Relaxed crystal structures

Zr3TiN5 (P63/mmc), relaxed in r2SCAN:
{"group": "P6_3/mmc", "cell": {"a": 3.291, "c": 23.476}, "sites": [["Zr", "2a", 0, 0, 0], ["Zr", "4f", "1/3", "2/3", 0.6176], ["Ti", "2b", 0, 0, 0.25], ["N", "2c", "1/3", "2/3", 0.25], ["N", "4e", 0, 0, 0.1574], ["N", "4f", "1/3", "2/3", 0.0555]]}

Zr3TiN5 (Cm), relaxed in r2SCAN:
{"group": "Cm", "cell": {"a": 10.408, "b": 3.178, "c": 8.068, "beta": 122.72}, "sites": [["Zr", "2a", 0.8, 0, 0.2], ["Ti", "2a", 0.6173, 0, 0.398], ["Zr", "2a", 0.4486, 0, 0.6211], ["Zr", "2a", 0.2755, 0, 0.8366], ["N", "2a", 0.4228, 0, 0.148], ["N", "2a", 0.226, 0, 0.324], ["N", "2a", 0.0381, 0, 0.5083], ["N", "2a", 0.8379, 0, 0.6973], ["N", "2a", 0.6616, 0, 0.8907]]}

Zr3TiN5 (Cmcm), relaxed in r2SCAN:
{"group": "Cmcm", "cell": {"a": 3.083, "b": 10.307, "c": 13.138}, "sites": [["Ti", "4a", 0, 0, 0], ["Zr", "8f", 0, 0.2619, 0.1113], ["Zr", "4c", 0, 0.5133, 0.25], ["N", "4c", 0, 0.163, 0.25], ["N", "8f", 0, 0.3684, 0.5457], ["N", "8f", 0, 0.0886, 0.6445]]}

Zr3TiN5 (C2/m), relaxed in r2SCAN:
{"group": "C2/m", "cell": {"a": 10.355, "b": 3.088, "c": 13.935, "beta": 110.05}, "sites": [["Ti", "4i", 0.1607, 0, 0.0568], ["Zr", "4i", 0.4693, 0, 0.1593], ["Zr", "4i", 0.7899, 0, 0.302], ["Zr", "4i", 0.6034, 0, 0.4418], ["N", "2b", 0, 0.5, 0], ["N", "4i", 0.8092, 0, 0.0944], ["N", "4i", 0.1355, 0, 0.1921], ["N", "4i", 0.4355, 0, 0.2982], ["N", "4i", 0.2285, 0, 0.4008], ["N", "2c", 0, 0, 0.5]]}

Zr3TiN5 (Cmc21), relaxed in r2SCAN:
{"group": "Cmc2_1", "cell": {"a": 3.075, "b": 10.356, "c": 13.157}, "sites": [["Zr", "4a", 0, -0.0018, 0], ["Ti", "4a", 0, 0.2564, 0.1121], ["Zr", "4a", 0, 0.7385, 0.8804], ["Zr", "4a", 0, 0.5075, 0.2398], ["N", "4a", 0, 0.163, 0.2392], ["N", "4a", 0, 0.6387, 0.0494], ["N", "4a", 0, 0.3593, 0.9498], ["N", "4a", 0, 0.8954, 0.1434], ["N", "4a", 0, 0.0904, 0.8461]]}

Zr4N5 (Cmcm), relaxed in r2SCAN:
{"group": "Cmcm", "cell": {"a": 3.123, "b": 10.597, "c": 13.371}, "sites": [["Zr", "4a", 0, 0, 0], ["Zr", "8f", 0, 0.26, 0.1152], ["Zr", "4c", 0, 0.5081, 0.25], ["N", "4c", 0, 0.1574, 0.25], ["N", "8f", 0, 0.3618, 0.5467], ["N", "8f", 0, 0.0939, 0.6485]]}

Zr3TiN5 (C2/m), relaxed in r2SCAN:
{"group": "C2/m", "cell": {"a": 10.331, "b": 3.1, "c": 52.365, "beta": 88.09}, "sites": [["Ti", "4i", 0.1338, 0, 0.0118], ["Ti", "4i", 0.4025, 0, 0.0359], ["Ti", "4i", 0.6703, 0, 0.0591], ["Ti", "4i", 0.9358, 0, 0.085], ["Zr", "4i", 0.1943, 0, 0.1119], ["Zr", "4i", 0.4421, 0, 0.1481], ["Zr", "4i", 0.1825, 0, 0.1825], ["Zr", "4i", 0.9152, 0, 0.2121], ["Zr", "4i", 0.6593, 0, 0.2485], ["Zr", "4i", 0.9077, 0, 0.2831], ["Zr", "4i", 0.1653, 0, 0.3129], ["Zr", "4i", 0.4094, 0, 0.3491], ["Zr", "4i", 0.1499, 0, 0.384], ["Zr", "4i", 0.8821, 0, 0.4139], ["Zr", "4i", 0.6247, 0, 0.4497], ["Zr", "4i", 0.8712, 0, 0.4851], ["N", "2b", 0, 0.5, 0], ["N", "2d", 0, 0.5, 0.5], ["N", "4i", 0.768, 0, 0.0239], ["N", "4i", 0.0342, 0, 0.048], ["N", "4i", 0.3017, 0, 0.0718], ["N", "4i", 0.565, 0, 0.0954], ["N", "4i", 0.8413, 0, 0.12], ["N", "4i", 0.0875, 0, 0.1461], ["N", "4i", 0.8247, 0, 0.172], ["N", "4i", 0.5443, 0, 0.195], ["N", "4i", 0.2718, 0, 0.2215], ["N", "4i", 0.015, 0, 0.2469], ["N", "4i", 0.2687, 0, 0.2733], ["N", "4i", 0.5395, 0, 0.2966], ["N", "4i", 0.804, 0, 0.3226], ["N", "4i", 0.0532, 0, 0.3481], ["N", "4i", 0.7919, 0, 0.3743], ["N", "4i", 0.5148, 0, 0.3983], ["N", "4i", 0.2402, 0, 0.4236], ["N", "4i", 0.9812, 0, 0.4494], ["N", "4i", 0.2325, 0, 0.4754]]}
